Relaxed structures: BaTiO3/Ba0.5Sr0.5Hf0.25Ti0.75O3 on KNbO3(001)

Each layer is strained to the substrate's lattice, and an alloy is one ordered cell. In a superlattice, the layers' middles were held while the interfaces relaxed.

A superlattice of the two layers (Ba18Hf3O72Sr6Ti21), relaxed in r2SCAN:
120
Lattice="5.652 0 0 0 5.652 0 -0.0009 0.0002 47.9638" pbc="T T T"
Hf 5.651 0 0.01
O 1.446 1.465 0.063
O 4.207 1.465 0.064
Ti 2.824 2.826 0.097
O 1.446 4.187 0.063
O 4.207 4.186 0.064
O 0.001 0 2.097
Ba 2.825 0 2.065
O 2.825 2.826 2.052
Sr 5.65 2.826 2.089
Ti 5.646 0 4.011
O 1.394 1.441 4.026
O 4.26 1.439 4.025
Ti 2.82 2.826 4.043
O 1.393 4.211 4.026
O 4.259 4.214 4.025
O -0.001 0.001 5.948
Ba 2.825 0 5.978
O 2.826 2.827 5.99
Sr 5.651 2.826 5.957
Hf 0 0 8.005
O 1.429 1.478 8.004
O 4.211 1.466 8.005
Ti 2.826 2.826 8.005
O 1.441 4.186 8.005
O 4.223 4.174 8.006
Ba 2.826 0 10.044
O 2.825 2.826 10.032
O 0 0.001 10.073
Sr 0 2.826 10.066
Ti 0 0 12.008
O 1.391 1.435 12.008
O 4.261 1.437 12.008
Ti 2.826 2.826 12.008
O 1.39 4.215 12.008
O 4.26 4.217 12.007
O 5.651 0 13.943
Sr -0.001 2.826 13.95
Ba 2.825 0 13.971
O 2.826 2.826 13.983
Hf 0 0 16.034
O 1.44 1.472 16.01
O 4.215 1.475 16.01
Ti 2.826 2.826 15.984
O 1.436 4.177 16.01
O 4.212 4.181 16.01
O 0 0.001 18.09
Ba 2.826 0.001 18.067
Sr 0 2.826 18.103
O 2.826 2.826 18.054
O 1.393 1.441 20.027
O 4.257 1.44 20.026
Ti 2.826 2.827 19.974
O 1.394 4.214 20.026
O 4.258 4.213 20.026
Ti 0 0.001 20.074
O 0 0.002 21.986
Ba 2.826 0.001 22.005
Sr -0.001 2.826 22.006
O 2.826 2.827 22.019
Ti 2.826 2.827 23.917
Ti -0.001 0.001 24.017
O 1.402 1.426 23.955
O 4.249 1.425 23.955
O 1.402 4.228 23.955
O 4.249 4.228 23.955
O -0.001 0 25.945
Ba 2.826 0.001 25.982
Ba 0 2.827 25.977
O 2.825 2.826 26.019
Ti -0.001 0 28.022
O 1.407 1.407 27.984
O 4.243 1.407 27.984
Ti 2.825 2.826 27.954
O 1.407 4.246 27.984
O 4.244 4.246 27.984
O -0.001 0 29.978
Ba 2.825 0 29.991
Ba -0.001 2.826 29.99
O 2.825 2.826 30.004
Ti -0.001 0 31.995
O 1.412 1.413 31.995
O 4.238 1.413 31.995
Ti 2.825 2.826 31.995
O 1.412 4.239 31.995
O 4.238 4.239 31.995
O -0.001 0 33.991
Ba 2.825 0 33.991
Ba -0.001 2.826 33.991
O 2.825 2.826 33.991
Ti -0.001 0 35.987
O 1.412 1.413 35.987
O 4.238 1.413 35.987
Ti 2.825 2.826 35.987
O 1.412 4.239 35.987
O 4.238 4.239 35.987
O -0.001 0 37.983
Ba 2.825 0 37.983
Ba -0.001 2.826 37.983
O 2.825 2.826 37.983
Ti 0 0 39.946
O 1.407 1.408 39.97
O 4.243 1.409 39.971
Ti 2.826 2.826 39.995
O 1.406 4.245 39.97
O 4.243 4.244 39.971
O 2.825 2.826 41.935
O -0.001 0 41.974
Ba 2.825 0 41.954
Ba -0.001 2.826 41.955
Ti 5.648 0 43.908
O 1.414 1.414 43.954
O 4.237 1.413 43.954
Ti 2.822 2.827 44.003
O 1.414 4.238 43.954
O 4.237 4.24 43.953
Ba 2.824 0 45.923
O 5.651 0 45.913
O 2.825 2.826 45.929
Ba 5.65 2.826 45.932
